Relaxed surfaces of K2HfLuNO3 (Pnma)

Miller indices refer to the conventional cell with roughly a = 11.5 Å, b = 3.3 Å, c = 12.4 Å. A slab's termination, or an adsorbate's site, needn't be the most stable one. Unless it was free, the lattice is the bulk crystal's, which may come from another functional.

A (001) slab (4 Hf, 8 K, 4 Lu, 4 N and 12 O atoms), relaxed in r2SCAN+rVV10 with the first 12 atoms held:
32
Lattice="3.3007 0 0 0 11.4801 0 0 0 27.964" pbc="T T F"
N 2.476 0.484 11.966
O 0.825 3.267 11.997
O 2.476 6.215 12.035
O 0.825 9.14 12.004
K 2.476 2.404 13.984
K 0.825 5.233 13.97
K 2.476 8.144 13.975
K 0.825 10.973 13.989
O 2.476 0.475 15.923
O 0.825 3.4 15.955
N 2.476 6.224 15.993
O 0.825 9.007 15.962
K 0.825 9.154 8.017
K 0.825 3.31 8.071
O 2.476 2.373 9.761
O 0.825 5.211 9.776
O 2.476 8.241 9.759
N 0.825 10.975 9.837
Lu 0.825 7.158 10.829
Hf 0.825 1.32 10.883
Lu 2.476 4.294 10.921
Hf 2.476 10.142 10.884
Lu 0.825 1.48 17.003
Hf 0.825 7.098 17.004
Hf 2.476 4.381 17.176
Lu 2.476 10.006 17.157
O 2.476 2.444 18.12
O 2.476 8.054 18.146
N 0.825 5.29 18.183
O 0.825 11.068 18.253
K 2.476 0.665 19.893
K 2.476 6.351 19.973

A (001) slab (4 Hf, 8 K, 4 Lu, 4 N and 12 O atoms), relaxed in r2SCAN+rVV10:
32
Lattice="3.3007 0 0 0 11.4801 0 0 0 27.969" pbc="T T F"
K 2.476 0.8 7.982
K 0.825 8.617 8.042
N 0.825 11.012 9.72
O 2.476 2.293 9.843
O 0.825 5.333 9.805
O 2.476 8.239 9.835
Lu 2.476 4.307 10.714
Lu 0.825 7.156 10.946
Hf 2.476 10.151 10.857
Hf 0.825 1.394 10.983
N 2.476 0.464 11.99
O 0.825 3.26 11.972
O 0.825 9.192 11.993
O 2.476 6.227 12.067
K 0.825 5.209 13.926
K 2.476 2.441 13.982
K 2.476 8.182 13.987
K 0.825 10.95 14.043
O 2.476 0.487 15.902
O 0.825 3.452 15.976
N 2.476 6.204 15.979
O 0.825 9 15.997
Lu 0.825 1.416 17.023
Hf 0.825 7.134 16.986
Hf 2.476 4.411 17.112
Lu 2.476 10.047 17.255
O 2.476 2.499 18.134
O 2.476 8.033 18.126
N 0.825 5.272 18.249
O 0.825 11.073 18.164
K 0.825 2.877 19.927
K 2.476 6.54 19.987

A (100) slab (4 Hf, 8 K, 4 Lu, 4 N and 12 O atoms), relaxed in r2SCAN+rVV10 with the first 16 atoms held:
32
Lattice="3.3007 0 0 0 12.3906 0 0 0 27.9714" pbc="T T F"
K 2.476 3.107 11.623
O 2.476 7.349 11.591
N 2.476 11.307 11.599
Hf 0.825 12.352 12.448
Lu 0.825 6.205 12.577
O 2.476 1.122 13.456
K 2.476 9.289 13.52
O 2.476 5.08 13.588
O 0.825 11.276 14.383
K 0.825 3.093 14.451
O 0.825 7.317 14.516
Lu 2.476 0.01 15.395
Hf 2.476 6.156 15.523
K 0.825 9.302 16.348
O 0.825 1.154 16.381
N 0.825 5.111 16.372
K 2.476 9.325 7.735
O 0.825 7.41 8.789
O 0.825 11.239 8.836
Lu 2.476 6.323 9.718
Hf 2.476 12.28 9.834
N 0.825 0.994 10.631
O 0.825 5.14 10.654
K 0.825 9.271 10.652
K 2.476 3.075 17.319
N 2.476 7.19 17.34
O 2.476 11.335 17.318
Hf 0.825 6.085 18.137
Lu 0.825 0.127 18.253
O 2.476 5.044 19.135
O 2.476 1.215 19.182
K 0.825 3.13 20.236

A (301) slab (12 Hf, 24 K, 12 Lu, 12 N and 36 O atoms), relaxed in r2SCAN+rVV10 with the first 40 atoms held:
96
Lattice="3.3007 0 0 0 38.9042 0 0 0 28.0064" pbc="T T F"
K 2.476 1.407 11.748
K 2.476 7.899 11.729
O 0.825 10.076 12.099
O 0.825 16.516 12.061
O 2.476 19.001 12.289
O 2.476 25.44 12.251
K 0.825 27.618 12.621
K 0.825 34.11 12.602
Hf 2.476 11.483 12.718
Hf 2.476 30.86 12.741
O 2.476 3.844 12.914
O 2.476 36.248 12.97
O 0.825 6.255 13.14
N 0.825 12.732 13.221
K 2.476 14.957 13.571
Lu 0.825 18.199 13.568
K 2.476 21.424 13.56
Lu 0.825 37.632 13.574
O 0.825 23.577 13.798
N 0.825 30.112 13.861
N 2.476 32.469 14.146
O 2.476 0.101 14.209
K 0.825 2.254 14.447
Lu 2.476 5.479 14.438
K 0.825 8.721 14.435
Lu 2.476 24.95 14.432
N 2.476 10.946 14.785
O 2.476 17.423 14.867
O 0.825 26.334 15.037
O 0.825 19.834 15.093
Hf 0.825 12.195 15.288
Hf 0.825 31.721 15.265
K 2.476 28.472 15.405
K 2.476 34.964 15.385
O 0.825 4.677 15.718
O 0.825 37.141 15.755
O 2.476 7.162 15.945
O 2.476 13.602 15.908
K 0.825 15.779 16.277
K 0.825 22.271 16.258
O 0.825 4.572 7.961
K 2.476 19.808 8.019
K 0.825 7.063 8.623
O 0.825 21.897 8.573
O 2.476 30.918 8.833
Hf 2.476 3.981 9.071
Hf 2.476 23.187 9.216
O 2.476 9.274 9.413
K 2.476 33.457 9.41
O 0.825 18.21 9.616
N 0.825 24.521 9.593
K 2.476 26.721 9.701
Lu 0.825 30.306 9.928
Lu 0.825 10.454 10.006
N 0.825 3.109 10.256
O 0.825 35.478 10.259
N 2.476 5.473 10.481
O 2.476 11.954 10.576
K 0.825 13.939 10.719
Lu 2.476 17.518 10.819
K 0.825 20.605 10.879
Lu 2.476 36.721 10.876
N 2.476 22.782 11.18
O 2.476 29.206 11.179
O 0.825 31.723 11.479
O 0.825 38.131 11.478
Hf 0.825 4.628 11.584
Hf 0.825 24.106 11.685
Hf 2.476 38.476 16.321
Hf 2.476 19.049 16.423
O 2.476 24.451 16.528
O 2.476 30.859 16.527
N 0.825 0.896 16.826
O 0.825 33.376 16.827
K 2.476 3.073 17.128
Lu 0.825 25.861 17.13
Lu 0.825 6.159 17.188
K 2.476 9.739 17.287
O 0.825 11.724 17.431
N 0.825 18.204 17.525
O 2.476 27.104 17.747
N 2.476 20.569 17.751
Lu 2.476 13.224 18
Lu 2.476 32.276 18.078
K 0.825 35.861 18.305
O 2.476 5.468 18.391
N 2.476 38.061 18.413
O 0.825 14.404 18.594
K 0.825 29.125 18.596
Hf 0.825 0.491 18.791
Hf 0.825 19.697 18.936
O 0.825 31.664 19.173
O 2.476 1.781 19.433
K 2.476 16.615 19.383
K 0.825 3.87 19.987
O 2.476 19.106 20.045

A (201) slab (8 Hf, 16 K, 8 Lu, 8 N and 24 O atoms), relaxed in r2SCAN+rVV10:
64
Lattice="3.3007 0 0 0 27.3112 0 0 0 26.193" pbc="T T F"
O 0.825 5.778 7.956
K 0.825 8.366 8.113
O 0.825 19.338 8.063
K 0.825 21.966 8.358
N 2.476 10.582 8.874
O 2.476 24.129 8.897
Lu 2.476 5.308 9.114
Hf 0.825 11.695 9.308
Hf 2.476 18.956 9.25
Lu 0.825 25.41 9.347
K 0.825 15.355 9.412
K 0.825 1.69 9.542
O 2.476 13.32 9.57
O 2.476 26.95 9.682
O 0.825 4.35 10.496
O 2.476 6.918 10.493
N 0.825 18.121 10.515
N 2.476 20.539 10.484
K 2.476 9.346 11.341
O 0.825 11.607 11.339
K 2.476 23.047 11.373
O 0.825 25.299 11.458
Hf 0.825 19.857 11.714
Lu 0.825 6.209 11.796
Lu 2.476 13.102 11.773
Hf 2.476 26.797 11.876
N 0.825 0.773 12.194
K 2.476 3.075 12.196
O 0.825 14.488 12.183
K 2.476 16.718 12.197
O 0.825 21.67 13.006
O 0.825 8.039 13.115
O 2.476 19.272 13.078
O 2.476 5.641 13.186
K 0.825 10.593 13.996
O 2.476 12.824 14.01
K 0.825 24.236 13.997
N 2.476 26.538 13.999
Hf 0.825 0.514 14.317
Lu 0.825 14.21 14.42
Lu 2.476 21.103 14.397
Hf 2.476 7.454 14.479
O 2.476 2.012 14.735
K 0.825 4.264 14.82
O 2.476 15.704 14.854
K 0.825 17.965 14.852
N 0.825 6.772 15.709
N 2.476 9.19 15.678
O 0.825 20.393 15.7
O 2.476 22.961 15.697
O 0.825 0.361 16.511
O 0.825 13.991 16.623
K 2.476 25.621 16.651
Lu 2.476 1.901 16.846
K 2.476 11.956 16.781
Hf 0.825 8.355 16.943
Hf 2.476 15.616 16.885
Lu 0.825 22.003 17.078
O 0.825 3.182 17.296
N 0.825 16.73 17.319
K 2.476 5.345 17.835
O 2.476 7.973 18.13
K 2.476 18.945 18.08
O 2.476 21.533 18.237

A (001) slab (8 Hf, 16 K, 8 Lu, 8 N and 24 O atoms), relaxed in r2SCAN+rVV10 with the first 36 atoms held:
64
Lattice="3.3007 0 0 0 11.4801 0 0 0 40.3596" pbc="T T F"
K 2.476 2.404 13.989
K 0.825 5.233 13.975
K 2.476 8.144 13.98
K 0.825 10.973 13.994
O 2.476 0.475 15.929
O 0.825 3.4 15.96
N 2.476 6.224 15.998
O 0.825 9.007 15.967
Hf 0.825 7.073 17.043
Lu 0.825 1.461 17.072
Hf 2.476 4.407 17.121
Lu 2.476 10.019 17.092
O 2.476 2.473 18.197
N 0.825 5.256 18.166
O 2.476 8.08 18.204
O 0.825 11.005 18.236
K 2.476 0.507 20.171
K 0.825 3.336 20.184
K 2.476 6.247 20.189
K 0.825 9.076 20.176
O 0.825 5.265 22.124
O 2.476 2.34 22.155
O 2.476 8.213 22.163
N 0.825 10.996 22.193
Hf 2.476 10.147 23.238
Hf 0.825 1.333 23.316
Lu 2.476 4.279 23.267
Lu 0.825 7.201 23.288
N 2.476 0.484 24.361
O 0.825 3.267 24.392
O 2.476 6.215 24.431
O 0.825 9.14 24.4
K 2.476 2.404 26.379
K 0.825 5.233 26.366
K 2.476 8.144 26.371
K 0.825 10.973 26.384
K 2.476 0.797 7.972
K 0.825 8.607 8.032
N 0.825 11.003 9.715
O 2.476 2.287 9.848
O 0.825 5.319 9.824
O 2.476 8.227 9.834
Lu 2.476 4.298 10.738
Hf 2.476 10.142 10.846
Lu 0.825 7.147 10.948
Hf 0.825 1.387 10.975
N 2.476 0.452 11.985
O 0.825 3.243 11.986
O 0.825 9.186 11.993
O 2.476 6.221 12.08
O 2.476 0.481 28.28
O 0.825 3.446 28.367
N 2.476 6.192 28.375
O 0.825 8.984 28.374
Lu 0.825 1.407 29.412
Hf 0.825 7.127 29.384
Hf 2.476 4.402 29.514
Lu 2.476 10.038 29.621
O 2.476 2.487 30.526
O 2.476 8.027 30.512
O 0.825 11.059 30.535
N 0.825 5.263 30.644
K 0.825 2.867 32.328
K 2.476 6.537 32.387
